Relaxed structures from a DFT study of Fe on In's site at the I2 stacking fault on (0001) in InN (P63mc)

They can include metastable forms and reference structures, such as a clean host or a free molecule. Learned potentials proposed many of the starting structures, and made any amorphous part.

A guest at one site (FeIn95N96, net moment 5 μB), relaxed in r2SCAN:
192
Lattice="10.6427 -6.1446 0 0 12.2892 0 -1.7738 -1.0241 22.9259" pbc="T T T"
N 5.321 -3.071 2.145
N 8.869 -3.071 2.145
N 0.01 0.006 2.12
N 3.539 0.006 2.119
N 7.094 0.001 2.144
N 1.774 3.062 2.119
N 5.323 3.073 2.145
N 8.871 3.074 2.145
N 0.001 6.143 2.145
N 3.548 6.143 2.144
N 7.097 6.146 2.145
N 1.775 9.216 2.145
In 8.876 -5.122 2.83
In 3.547 -2.041 2.83
In 7.095 -2.047 2.839
In 1.775 1.025 2.842
In 5.316 1.022 2.83
In 8.869 1.024 2.838
In 0.006 4.092 2.83
In 3.543 4.093 2.83
In 7.096 4.097 2.839
In 1.775 7.168 2.839
In 5.322 7.169 2.838
In 0.002 10.248 2.83
N 8.872 -5.121 5.002
N 3.548 -2.045 5.002
N 7.096 -2.048 5.008
N 1.775 1.025 5.009
N 5.32 1.023 5.002
N 8.869 1.024 5.008
N 0.003 4.095 5.002
N 3.546 4.096 5.002
N 7.095 4.096 5.008
N 1.775 7.169 5.008
N 5.322 7.169 5.008
N 0.001 10.244 5.002
In 5.321 -3.071 5.701
In 8.871 -3.072 5.699
In 0 0 5.705
In 3.549 0 5.705
In 7.094 0.001 5.702
In 1.775 3.073 5.705
In 5.32 3.072 5.699
In 8.871 3.073 5.701
In 0.001 6.144 5.701
In 3.548 6.143 5.702
In 7.097 6.146 5.701
In 1.775 9.219 5.699
N 5.322 -3.072 7.871
N 8.87 -3.071 7.869
N 0.001 0.001 7.873
N 3.549 0 7.874
N 7.095 0.001 7.873
N 1.775 3.073 7.874
N 5.321 3.072 7.87
N 8.87 3.073 7.871
N 0.001 6.146 7.871
N 3.549 6.144 7.873
N 7.096 6.145 7.871
N 1.775 9.217 7.869
In 8.869 -5.119 8.57
In 3.549 -2.049 8.571
In 7.096 -2.048 8.571
In 1.775 1.025 8.571
In 5.322 1.025 8.574
In 8.87 1.025 8.572
In 0 4.098 8.571
In 3.549 4.097 8.574
In 7.095 4.096 8.568
In 1.774 7.169 8.571
In 5.322 7.169 8.572
In 0.001 10.24 8.57
N 8.869 -5.119 10.745
N 3.55 -2.049 10.746
N 7.095 -2.048 10.748
N 1.775 1.025 10.746
N 8.87 1.024 10.749
N 0 4.099 10.746
N 7.094 4.096 10.744
N 1.774 7.169 10.748
N 5.322 7.17 10.749
N 0.001 10.24 10.745
N 5.322 1.026 10.75
N 3.549 4.096 10.75
In 1.775 -1.025 11.448
In 0 2.05 11.448
In 8.868 5.12 11.446
In 7.097 -4.096 11.456
In 5.321 -1.023 11.454
In 8.869 -1.025 11.454
In 3.547 2.048 11.457
In 7.097 2.049 11.454
In 1.775 5.12 11.454
In 5.323 5.122 11.454
In 0.001 8.194 11.456
In 3.547 8.193 11.454
N 7.098 -4.098 13.633
N 1.775 -1.025 13.62
N 5.319 -1.022 13.631
N 8.869 -1.027 13.631
N 0 2.049 13.62
N 3.545 2.047 13.634
N 7.099 2.05 13.631
N 1.775 5.118 13.631
N 5.324 5.123 13.631
N 8.868 5.12 13.619
N 0 8.196 13.633
N 3.545 8.194 13.631
In 5.322 -3.072 14.328
In 8.875 -3.076 14.336
In 0 0 14.315
In 3.542 -0.003 14.337
In 7.095 0 14.331
In 1.768 3.069 14.337
In 5.322 3.072 14.328
In 8.87 3.079 14.336
In 0 6.145 14.328
In 3.548 6.145 14.331
In 7.102 6.142 14.336
In 1.774 9.224 14.336
N 5.321 -3.072 16.496
N 8.881 -3.082 16.509
N 0 0 16.471
N 3.533 -0.006 16.509
N 7.095 0 16.502
N 1.762 3.062 16.509
N 5.323 3.073 16.496
N 8.872 3.088 16.509
N 0 6.144 16.496
N 3.548 6.145 16.502
N 7.11 6.139 16.509
N 1.772 9.232 16.509
In 7.095 -4.096 17.188
In 1.749 -1.009 17.224
In 5.316 -1.022 17.192
In 8.871 -1.03 17.192
In 0 2.019 17.224
In 3.549 2.049 17.188
In 7.1 2.053 17.192
In 1.773 5.114 17.192
In 5.328 5.122 17.192
In 8.895 5.135 17.224
In 0 8.192 17.188
In 3.543 8.197 17.192
N 7.091 -4.094 19.354
N 5.299 -1.014 19.36
N 8.872 -1.048 19.36
N 1.643 -0.948 19.409
N 0.001 1.896 19.409
N 3.552 2.051 19.353
N 7.115 2.063 19.36
N 1.771 5.096 19.36
N 5.344 5.13 19.36
N 9.001 5.196 19.409
N 0 8.188 19.354
N 3.528 8.208 19.36
In 5.317 -3.07 20.047
In 8.886 -3.11 20.045
In 3.507 0.004 20.045
In 7.096 0 20.044
In 1.757 3.034 20.045
In 5.326 3.075 20.047
In 8.894 3.106 20.045
In 0 6.139 20.047
In 3.548 6.145 20.044
In 7.137 6.149 20.045
In 1.75 9.251 20.045
Fe 0 0 20.058
N 0 0 22.051
N 5.32 -3.071 22.213
N 8.871 -3.077 22.21
N 3.543 0.001 22.21
N 7.096 0 22.211
N 1.773 3.068 22.21
N 5.323 3.073 22.213
N 8.873 3.076 22.21
N 0 6.143 22.213
N 3.548 6.145 22.211
N 7.1 6.146 22.21
N 1.771 9.221 22.21
In 7.094 -4.095 22.904
In -1.752 -1.011 22.87
In 1.753 -1.011 22.87
In 5.318 -1.022 22.901
In 8.87 -1.029 22.901
In 0 2.024 22.87
In 3.55 2.049 22.904
In 7.1 2.051 22.901
In 1.774 5.116 22.901
In 5.326 5.123 22.901
In 0.001 8.191 22.904
In 3.544 8.196 22.901

A guest at one site (FeIn95N96, net moment 5 μB), relaxed in r2SCAN:
192
Lattice="10.6427 -6.1446 0 0 12.2892 0 -1.7738 -1.0241 22.9259" pbc="T T T"
N 0.001 0 2.149
N 5.322 -3.073 2.153
N 8.868 -3.072 2.153
N 3.548 0 2.151
N 7.095 0 2.151
N 1.774 3.072 2.151
N 5.322 3.072 2.151
N 8.87 3.072 2.155
N -0.001 6.145 2.153
N 3.548 6.144 2.151
N 7.096 6.145 2.155
N 1.774 9.216 2.153
In 8.872 -5.121 2.85
In 3.548 -2.048 2.848
In 7.095 -2.047 2.85
In 1.774 1.024 2.847
In 5.321 1.024 2.847
In 0 4.096 2.848
In 3.548 4.096 2.847
In 7.095 4.096 2.849
In 1.775 7.167 2.85
In 0.001 10.243 2.85
In 8.867 1.023 2.85
In 5.32 7.167 2.85
N 8.875 -5.121 5.021
N 3.548 -2.048 5.017
N 7.093 -2.043 5.02
N 1.777 1.025 5.015
N 5.319 1.025 5.016
N 8.864 1.023 5.021
N 0.001 4.096 5.017
N 3.548 4.093 5.016
N 7.095 4.096 5.018
N 1.777 7.164 5.021
N 5.318 7.164 5.021
N 0.003 10.246 5.021
In 5.321 -3.075 5.711
In 8.867 -3.07 5.711
In 0.009 0.005 5.725
In 3.548 0.001 5.715
In 7.087 0.005 5.724
In 1.775 3.071 5.715
In 5.32 3.071 5.716
In 8.871 3.074 5.711
In -0.002 6.145 5.711
In 3.548 6.134 5.725
In 7.099 6.145 5.711
In 1.775 9.214 5.711
N 5.32 -3.082 7.879
N 8.863 -3.066 7.879
N 0.023 0.013 7.9
N 3.548 -0.003 7.883
N 7.073 0.013 7.899
N 1.772 3.073 7.883
N 5.324 3.073 7.883
N 8.876 3.078 7.879
N -0.008 6.147 7.879
N 3.548 6.119 7.899
N 7.104 6.147 7.879
N 1.776 9.208 7.879
In 8.877 -5.115 8.578
In 3.548 -2.053 8.574
In 7.086 -2.045 8.578
In 1.799 1.038 8.613
In 5.297 1.038 8.613
In 8.862 1.03 8.578
In -0.004 4.098 8.574
In 3.548 4.067 8.613
In 7.1 4.098 8.573
In 1.773 7.159 8.578
In 5.323 7.159 8.578
In 0.01 10.244 8.578
N 3.548 -2.051 10.746
N -0.001 4.097 10.746
N 7.097 4.097 10.746
N 8.892 -5.111 10.753
N 7.075 -2.034 10.753
N 8.847 1.034 10.752
N 1.909 1.101 10.804
N 5.187 1.102 10.804
N 3.548 3.941 10.804
N 1.776 7.144 10.753
N 5.319 7.144 10.752
N 0.02 10.255 10.753
In 7.095 -4.097 11.447
In 1.797 -0.989 11.449
In 5.299 -0.988 11.449
In 8.865 -1.022 11.447
In 0.043 2.05 11.449
In 7.053 2.05 11.449
In 1.794 5.082 11.449
In 5.302 5.082 11.449
In 8.873 5.122 11.447
In 0 8.192 11.447
In 3.548 8.188 11.447
Fe 3.548 2.048 11.454
N 3.548 2.048 13.458
N 7.095 -4.097 13.619
N 1.774 -1.019 13.619
N 5.321 -1.019 13.619
N 8.871 -1.026 13.619
N 0.005 2.046 13.619
N 7.09 2.045 13.619
N 1.778 5.117 13.619
N 5.317 5.117 13.619
N 8.866 5.119 13.619
N 0 8.192 13.619
N 3.548 8.195 13.619
In 5.321 -3.068 14.316
In 8.873 -3.075 14.316
In -0.003 -0.002 14.318
In 3.548 0.026 14.283
In 7.098 -0.002 14.318
In 1.796 3.059 14.283
In 5.299 3.059 14.283
In 8.864 3.07 14.316
In 0.004 6.142 14.316
In 3.547 6.147 14.318
In 7.091 6.142 14.316
In 1.774 9.222 14.315
N 5.321 -3.071 16.484
N 8.87 -3.073 16.484
N -0.001 -0.001 16.485
N 3.547 0.011 16.458
N 7.096 -0.001 16.485
N 1.783 3.067 16.458
N 5.312 3.067 16.458
N 8.867 3.072 16.484
N 0.001 6.144 16.484
N 3.547 6.146 16.485
N 7.094 6.144 16.484
N 1.774 9.218 16.484
In 7.095 -4.096 17.178
In 1.779 -1.02 17.17
In 5.316 -1.02 17.17
In 8.869 -1.024 17.179
In 3.548 2.048 17.182
In 0.006 2.05 17.17
In 7.089 2.05 17.17
In 1.775 5.114 17.17
In 5.32 5.114 17.17
In 8.868 5.12 17.179
In 0 8.193 17.178
In 3.547 8.193 17.179
N 7.095 -4.096 19.347
N 1.776 -1.023 19.341
N 5.319 -1.022 19.341
N 8.869 -1.024 19.348
N 0.002 2.05 19.341
N 3.548 2.049 19.348
N 7.092 2.05 19.341
N 1.774 5.118 19.341
N 5.321 5.118 19.341
N 8.869 5.121 19.348
N 0 8.193 19.347
N 3.548 8.193 19.348
In 5.321 -3.071 20.041
In 8.87 -3.073 20.041
In 0.001 0.001 20.038
In 3.547 0 20.044
In 7.094 0.001 20.039
In 1.773 3.073 20.044
In 5.322 3.073 20.045
In 8.867 3.071 20.041
In 0.001 6.144 20.041
In 3.548 6.143 20.039
In 7.093 6.144 20.041
In 1.774 9.218 20.041
N 5.321 -3.072 22.211
N 8.869 -3.072 22.211
N 0 0 22.208
N 3.547 0 22.212
N 7.095 0.001 22.21
N 1.774 3.072 22.212
N 5.322 3.073 22.214
N 8.868 3.071 22.211
N 0 6.144 22.211
N 3.548 6.144 22.21
N 7.094 6.145 22.211
N 1.774 9.217 22.211
In 7.095 -4.096 22.908
In 1.773 -1.024 22.907
In 5.322 -1.024 22.908
In 8.869 -1.024 22.907
In 0 2.048 22.907
In 3.548 2.048 22.908
In 7.096 2.048 22.91
In 1.774 5.121 22.908
In 5.321 5.121 22.91
In 8.869 5.121 22.905
In 0 8.192 22.908
In 3.548 8.192 22.907

A guest at one site (FeIn95N96, net moment 5 μB), relaxed in r2SCAN:
192
Lattice="10.6427 -6.1446 0 0 12.2892 0 -1.7738 -1.0241 22.9259" pbc="T T T"
N -0.001 -0.001 2.147
N 3.549 -0.001 2.148
N 1.774 3.074 2.148
N 5.319 -3.071 2.159
N 8.872 -3.074 2.161
N 7.093 0.002 2.159
N 5.319 3.071 2.162
N 8.873 3.073 2.159
N 0 6.141 2.159
N 3.549 6.141 2.159
N 7.098 6.147 2.159
N 1.774 9.22 2.161
In 7.096 -2.049 2.85
In 1.774 1.024 2.835
In 7.095 4.096 2.85
In 1.774 7.169 2.85
In 8.876 -5.123 2.858
In 3.547 -2.042 2.858
In 5.316 1.021 2.859
In 8.869 1.024 2.853
In 0.006 4.092 2.858
In 3.542 4.092 2.859
In 5.322 7.169 2.853
In 0.001 10.248 2.858
N 8.884 -5.126 5.031
N 3.546 -2.033 5.031
N 7.096 -2.048 5.019
N 1.774 1.024 4.991
N 5.308 1.019 5.031
N 8.87 1.024 5.024
N 0.012 4.087 5.031
N 3.536 4.087 5.031
N 7.096 4.096 5.019
N 1.774 7.169 5.019
N 5.322 7.169 5.024
N 0.003 10.256 5.031
In 5.318 -3.068 5.714
In 8.869 -3.072 5.712
In 0.026 0.015 5.744
In 3.522 0.015 5.743
In 7.09 0.001 5.714
In 1.774 3.043 5.743
In 5.322 3.072 5.712
In 8.873 3.077 5.714
In 0.003 6.139 5.714
In 3.546 6.139 5.714
In 7.102 6.146 5.714
In 1.774 9.217 5.712
N 5.304 -3.057 7.882
N 8.869 -3.072 7.878
N 7.074 0.008 7.882
N 0.135 0.077 7.929
N 3.415 0.077 7.928
N 1.775 2.918 7.928
N 5.324 3.073 7.878
N 8.888 3.087 7.882
N 0.005 6.121 7.882
N 3.544 6.121 7.882
N 7.118 6.153 7.882
N 1.775 9.215 7.878
In 8.912 -5.12 8.57
In 3.527 -2.012 8.57
In 7.094 -2.047 8.574
Fe 1.775 1.024 8.578
In 5.28 1.024 8.57
In 8.87 1.024 8.568
In 0.022 4.06 8.57
In 3.528 4.06 8.57
In 7.099 4.098 8.574
In 1.775 7.166 8.574
In 5.322 7.169 8.568
In 0.022 10.277 8.57
N 1.775 1.024 10.58
N 8.875 -5.125 10.741
N 7.1 -2.05 10.746
N 3.55 -2.042 10.741
N 5.317 1.02 10.741
N 8.87 1.024 10.741
N 0.007 4.094 10.741
N 3.543 4.094 10.741
N 7.092 4.094 10.746
N 1.775 7.173 10.746
N 5.322 7.169 10.741
N 0 10.247 10.741
In 7.101 -4.101 11.442
In 1.775 -0.999 11.406
In 5.325 -1.026 11.447
In 8.876 -1.026 11.442
In 0.022 2.036 11.406
In 3.527 2.036 11.406
In 7.091 2.044 11.442
In 1.775 5.124 11.447
In 5.316 5.118 11.442
In 8.866 5.118 11.447
In 0 8.199 11.442
In 3.55 8.199 11.442
N 7.099 -4.1 13.616
N 1.774 -1.013 13.588
N 5.324 -1.026 13.619
N 8.873 -1.025 13.616
N 0.01 2.042 13.588
N 3.538 2.042 13.588
N 7.093 2.045 13.616
N 1.774 5.123 13.619
N 5.318 5.119 13.616
N 8.867 5.119 13.62
N -0.001 8.196 13.616
N 3.549 8.196 13.616
In 5.325 -3.074 14.318
In 8.879 -3.078 14.305
In 0.001 0 14.309
In 3.547 0 14.309
In 7.098 -0.003 14.319
In 1.774 3.071 14.309
In 5.312 3.066 14.305
In 8.865 3.071 14.318
In 0.001 6.148 14.318
In 3.547 6.148 14.319
In 7.093 6.142 14.318
In 1.774 9.228 14.305
N 5.323 -3.073 16.486
N 8.873 -3.074 16.477
N 0.001 0 16.479
N 3.547 0 16.479
N 7.096 -0.001 16.487
N 1.774 3.071 16.479
N 5.318 3.07 16.476
N 8.868 3.071 16.487
N 0.001 6.145 16.486
N 3.547 6.146 16.487
N 7.094 6.143 16.487
N 1.774 9.22 16.477
In 7.098 -4.096 17.178
In 1.774 -1.023 17.179
In 5.321 -1.024 17.18
In 8.87 -1.026 17.179
In 0.002 2.047 17.179
In 3.547 2.047 17.179
In 7.092 2.048 17.179
In 1.774 5.119 17.18
In 5.32 5.117 17.179
In 8.87 5.121 17.179
In 0.002 8.194 17.178
In 3.547 8.195 17.18
N 7.096 -4.096 19.348
N 1.775 -1.024 19.348
N 5.322 -1.024 19.35
N 8.87 -1.024 19.35
N 0.001 2.049 19.348
N 3.548 2.048 19.348
N 7.094 2.048 19.35
N 1.774 5.12 19.35
N 5.321 5.119 19.35
N 8.869 5.12 19.348
N 0.001 8.192 19.348
N 3.548 8.193 19.35
In 5.322 -3.073 20.047
In 8.869 -3.072 20.046
In 0 0 20.044
In 3.548 0 20.046
In 7.095 0 20.047
In 1.775 3.072 20.046
In 5.321 3.072 20.05
In 8.869 3.071 20.043
In 0 6.145 20.047
In 3.548 6.145 20.047
In 7.094 6.145 20.043
In 1.774 9.216 20.046
N 5.322 -3.073 22.219
N 8.868 -3.072 22.215
N 0 0 22.213
N 3.549 0.001 22.215
N 7.095 0 22.217
N 1.776 3.072 22.215
N 5.321 3.072 22.22
N 8.869 3.07 22.213
N 0 6.145 22.219
N 3.548 6.145 22.217
N 7.094 6.145 22.213
N 1.773 9.215 22.215
In 7.096 -4.097 22.915
In 1.775 -1.025 22.907
In 5.321 -1.023 22.914
In 8.869 -1.025 22.914
In 0 2.049 22.907
In 3.547 2.047 22.916
In 7.097 2.048 22.914
In 1.774 5.119 22.914
In 5.322 5.122 22.914
In 8.868 5.119 22.906
In 0 8.194 22.915
In 3.547 8.193 22.914

A guest at one site (FeIn95N96, net moment 5 μB), relaxed in r2SCAN:
192
Lattice="10.6427 -6.1446 0 0 12.2892 0 -1.7738 -1.0241 22.9259" pbc="T T T"
N 5.321 -3.072 2.147
N 8.87 -3.073 2.146
N 0.001 0 2.15
N 3.548 0 2.15
N 7.095 0 2.148
N 1.775 3.072 2.15
N 5.322 3.072 2.145
N 8.871 3.072 2.147
N 0.001 6.143 2.147
N 3.549 6.144 2.148
N 7.097 6.145 2.147
N 1.774 9.217 2.146
In 8.87 -5.12 2.845
In 3.547 -2.048 2.844
In 7.096 -2.049 2.843
In 1.774 1.024 2.847
In 5.322 1.025 2.845
In 8.87 1.024 2.843
In 0 4.096 2.844
In 3.549 4.095 2.845
In 7.096 4.096 2.842
In 1.774 7.169 2.843
In 5.323 7.169 2.843
In 0.001 10.24 2.845
N 8.87 -5.121 5.015
N 3.546 -2.047 5.014
N 7.095 -2.05 5.013
N 1.774 1.024 5.016
N 5.321 1.026 5.015
N 8.871 1.024 5.014
N 0.001 4.094 5.014
N 3.549 4.095 5.015
N 7.098 4.097 5.012
N 1.773 7.169 5.013
N 5.323 7.17 5.014
N 0.001 10.241 5.015
In 5.319 -3.071 5.712
In 8.869 -3.073 5.712
In 0.001 0 5.712
In 3.548 0 5.712
In 7.096 0 5.706
In 1.775 3.072 5.712
In 5.326 3.074 5.713
In 8.87 3.072 5.711
In 0.001 6.141 5.712
In 3.548 6.145 5.706
In 7.096 6.145 5.711
In 1.774 9.217 5.712
N 5.313 -3.067 7.883
N 8.868 -3.073 7.882
N 0.001 0 7.882
N 3.549 0.002 7.882
N 7.096 0 7.874
N 1.777 3.071 7.882
N 5.331 3.078 7.883
N 8.872 3.071 7.881
N 0.001 6.134 7.883
N 3.549 6.145 7.874
N 7.096 6.147 7.881
N 1.773 9.216 7.882
In 8.87 -5.121 8.583
In 3.54 -2.043 8.59
In 7.092 -2.047 8.575
In 1.774 1.024 8.583
In 5.326 1.027 8.575
In 8.87 1.02 8.574
In 0.001 4.086 8.59
In 3.552 4.098 8.575
In 7.105 4.102 8.59
In 1.774 7.164 8.575
In 5.319 7.171 8.574
In 0.001 10.242 8.583
N 7.087 -2.044 10.749
N 5.33 1.03 10.749
N 8.871 1.014 10.748
N 3.558 4.1 10.749
N 1.773 7.159 10.749
N 5.314 7.175 10.748
N 8.868 -5.119 10.757
N 3.526 -2.035 10.771
N 1.776 1.025 10.757
N 0.001 4.071 10.771
N 7.118 4.109 10.771
N 0.001 10.239 10.757
In 7.09 -4.093 11.449
In 3.554 2.051 11.449
In 0.001 8.186 11.449
In 1.75 -1.01 11.493
In 5.314 -1.018 11.455
In 8.868 -1.034 11.455
In 0.001 2.019 11.493
In 7.106 2.052 11.455
In 1.776 5.11 11.455
In 5.33 5.127 11.455
In 8.895 5.135 11.493
In 3.539 8.196 11.455
N 7.091 -4.094 13.62
N 5.299 -1.013 13.63
N 8.871 -1.05 13.63
N 3.553 2.051 13.62
N 7.117 2.062 13.63
N 1.773 5.095 13.63
N 5.345 5.132 13.63
N 0.001 8.187 13.62
N 3.527 8.207 13.63
N 1.642 -0.948 13.684
N 0.001 1.895 13.684
N 9.002 5.197 13.684
In 5.316 -3.069 14.321
In 8.885 -3.112 14.322
Fe 0.001 0 14.334
In 3.506 0.006 14.322
In 7.096 0 14.321
In 1.758 3.033 14.322
In 5.328 3.076 14.321
In 8.895 3.105 14.322
In 0 6.137 14.321
In 3.548 6.144 14.321
In 7.137 6.15 14.322
In 1.748 9.25 14.322
N 0 0 16.327
N 5.32 -3.071 16.487
N 8.87 -3.077 16.486
N 3.543 0.002 16.486
N 7.096 0 16.487
N 1.774 3.067 16.486
N 5.324 3.073 16.487
N 8.873 3.075 16.486
N 0 6.142 16.487
N 3.548 6.144 16.487
N 7.1 6.146 16.486
N 1.77 9.22 16.486
In 1.753 -1.012 17.145
In 0.001 2.023 17.145
In 8.891 5.133 17.145
In 7.093 -4.095 17.18
In 5.318 -1.022 17.177
In 8.87 -1.029 17.177
In 3.55 2.049 17.18
In 7.1 2.051 17.177
In 1.774 5.116 17.177
In 5.326 5.122 17.177
In 0.001 8.19 17.18
In 3.544 8.195 17.177
N 7.095 -4.096 19.347
N 1.765 -1.019 19.321
N 5.32 -1.024 19.346
N 8.87 -1.026 19.346
N 0.001 2.038 19.321
N 3.549 2.049 19.347
N 7.097 2.049 19.346
N 1.774 5.119 19.346
N 5.323 5.121 19.346
N 8.879 5.126 19.321
N 0.001 8.192 19.347
N 3.547 8.194 19.346
In 5.321 -3.072 20.041
In 8.874 -3.077 20.032
In 0.001 0 20.044
In 3.542 -0.002 20.032
In 7.096 0 20.04
In 1.769 3.068 20.032
In 5.323 3.072 20.041
In 8.871 3.078 20.032
In 0.001 6.144 20.041
In 3.548 6.144 20.04
In 7.102 6.142 20.032
In 1.773 9.223 20.032
N 5.322 -3.072 22.21
N 8.872 -3.074 22.203
N 0.001 0 22.21
N 3.546 -0.002 22.203
N 7.096 0 22.209
N 1.772 3.071 22.203
N 5.322 3.072 22.21
N 8.87 3.075 22.203
N 0.001 6.144 22.21
N 3.548 6.144 22.209
N 7.098 6.143 22.203
N 1.774 9.22 22.203
In 7.097 -4.098 22.901
In 1.775 -1.024 22.907
In 5.321 -1.023 22.904
In 8.87 -1.026 22.903
In 0.001 2.048 22.907
In 3.547 2.047 22.901
In 7.098 2.049 22.903
In 1.775 5.119 22.904
In 5.324 5.121 22.903
In 8.869 5.12 22.907
In 0.001 8.194 22.901
In 3.547 8.193 22.903

A guest at one site (FeIn95N96, net moment 5 μB), relaxed in r2SCAN:
192
Lattice="10.6427 -6.1446 0 0 12.2892 0 -1.7738 -1.0241 22.9259" pbc="T T T"
N 0 0.001 2.132
N 5.323 -3.072 2.156
N 8.872 -3.087 2.17
N 3.533 0.006 2.17
N 7.095 0.001 2.162
N 1.772 3.057 2.17
N 5.321 3.072 2.156
N 8.881 3.083 2.17
N 0 6.146 2.156
N 3.548 6.145 2.162
N 7.11 6.151 2.17
N 1.762 9.228 2.17
In 3.549 -2.048 2.848
In 0 4.098 2.848
In 7.094 4.096 2.848
In 8.895 -5.135 2.884
In 7.1 -2.052 2.852
In 1.748 1.01 2.884
In 5.316 1.023 2.852
In 8.871 1.031 2.852
In 3.544 4.092 2.852
In 1.772 7.175 2.852
In 5.328 7.168 2.852
In 0 10.271 2.884
N 3.552 -2.05 5.014
N 7.115 -2.063 5.021
N 5.299 1.015 5.021
N 8.872 1.049 5.021
N 0 4.102 5.014
N 3.528 4.082 5.021
N 7.091 4.094 5.013
N 1.771 7.194 5.021
N 5.345 7.16 5.021
N 9.001 -5.196 5.07
N 1.643 0.949 5.07
N 0 10.394 5.07
In 5.326 -3.074 5.708
In 8.894 -3.105 5.705
Fe 0 0.001 5.719
In 3.507 -0.004 5.705
In 7.096 0.001 5.703
In 1.749 3.04 5.705
In 5.317 3.07 5.708
In 8.886 3.111 5.705
In 3.548 6.145 5.703
In 7.137 6.14 5.705
In 0 6.151 5.708
In 1.758 9.256 5.705
N 0 0.001 7.711
N 5.324 -3.073 7.874
N 8.874 -3.075 7.87
N 3.543 -0.002 7.87
N 7.096 0.001 7.87
N 1.77 3.07 7.87
N 5.319 3.072 7.874
N 8.87 3.078 7.87
N 0 6.148 7.874
N 3.548 6.145 7.87
N 7.1 6.143 7.87
N 1.774 9.223 7.87
In 8.89 -5.132 8.531
In 1.753 1.013 8.53
In 0 10.266 8.531
In 3.55 -2.049 8.569
In 7.101 -2.05 8.565
In 5.317 1.021 8.565
In 8.868 1.03 8.565
In 0 4.1 8.569
In 3.543 4.095 8.565
In 7.093 4.096 8.569
In 1.775 7.175 8.565
In 5.326 7.166 8.565
N 8.879 -5.126 10.712
N 3.55 -2.049 10.742
N 7.099 -2.049 10.739
N 1.764 1.019 10.712
N 5.319 1.022 10.739
N 8.868 1.029 10.739
N 0 4.1 10.742
N 3.544 4.096 10.739
N 7.093 4.096 10.742
N 1.775 7.173 10.739
N 5.325 7.166 10.739
N 0 10.253 10.712
In 7.105 -4.101 11.431
In 1.774 -1.023 11.435
In 5.325 -1.026 11.445
In 8.87 -1.019 11.445
In 0 2.048 11.435
In 3.538 2.043 11.431
In 7.091 2.047 11.445
In 1.773 5.125 11.445
In 5.318 5.118 11.445
In 8.87 5.121 11.435
In 0 8.204 11.431
In 3.552 8.192 11.445
N 7.099 -4.098 13.609
N 1.773 -1.023 13.611
N 5.322 -1.025 13.62
N 8.869 -1.022 13.619
N 0 2.048 13.611
N 3.543 2.046 13.609
N 7.093 2.048 13.619
N 1.773 5.123 13.62
N 5.32 5.12 13.619
N 8.87 5.121 13.611
N 0 8.198 13.609
N 3.55 8.193 13.619
In 5.325 -3.074 14.318
In 8.87 -3.071 14.316
In 0 0.001 14.316
In 3.547 -0.001 14.317
In 7.095 0 14.322
In 1.773 3.073 14.317
In 5.316 3.07 14.317
In 8.868 3.073 14.316
In 0 6.15 14.318
In 3.547 6.145 14.322
In 7.095 6.144 14.316
In 1.775 9.218 14.316
N 5.322 -3.073 16.488
N 8.869 -3.071 16.486
N 0 0.001 16.485
N 3.548 0.001 16.487
N 7.095 -0.001 16.491
N 1.774 3.073 16.487
N 5.319 3.071 16.486
N 8.869 3.072 16.486
N 0 6.146 16.488
N 3.547 6.146 16.491
N 7.095 6.145 16.486
N 1.774 9.217 16.486
In 7.096 -4.096 17.184
In 1.774 -1.024 17.183
In 5.321 -1.024 17.186
In 8.87 -1.024 17.187
In 0 2.049 17.183
In 3.547 2.048 17.188
In 7.094 2.049 17.183
In 1.773 5.121 17.186
In 5.321 5.12 17.183
In 8.869 5.121 17.181
In 0.001 8.194 17.184
In 3.548 8.194 17.187
N 7.096 -4.095 19.353
N 1.775 -1.025 19.352
N 5.321 -1.024 19.356
N 8.869 -1.024 19.358
N -0.001 2.05 19.352
N 3.547 2.048 19.358
N 7.094 2.049 19.352
N 1.773 5.121 19.356
N 5.321 5.119 19.352
N 8.869 5.121 19.35
N 0.002 8.193 19.353
N 3.548 8.194 19.358
In 0.001 0.001 20.045
In 8.869 3.072 20.045
In 7.094 6.145 20.045
In 5.323 -3.072 20.053
In 8.869 -3.073 20.054
In 3.546 -0.001 20.053
In 7.094 0.002 20.052
In 1.772 3.072 20.053
In 5.322 3.073 20.054
In 0 6.147 20.053
In 3.549 6.144 20.052
In 1.773 9.218 20.054
N 5.325 -3.073 22.224
N 8.869 -3.075 22.226
N 0.001 0.001 22.212
N 3.545 -0.002 22.224
N 7.094 0.004 22.223
N 1.77 3.072 22.224
N 5.324 3.074 22.226
N 8.869 3.072 22.212
N 0.001 6.149 22.224
N 3.55 6.142 22.223
N 7.094 6.145 22.212
N 1.771 9.219 22.226
In 3.548 -4.096 22.913
In 7.096 -4.103 22.923
In 1.767 -1.021 22.923
In 5.321 -1.024 22.917
In -0.001 2.042 22.923
In 3.548 2.049 22.913
In 7.101 2.053 22.923
In -1.774 5.121 22.913
In 1.774 5.121 22.917
In 5.328 5.124 22.923
In 8.869 5.121 22.901
In -0.006 8.197 22.923
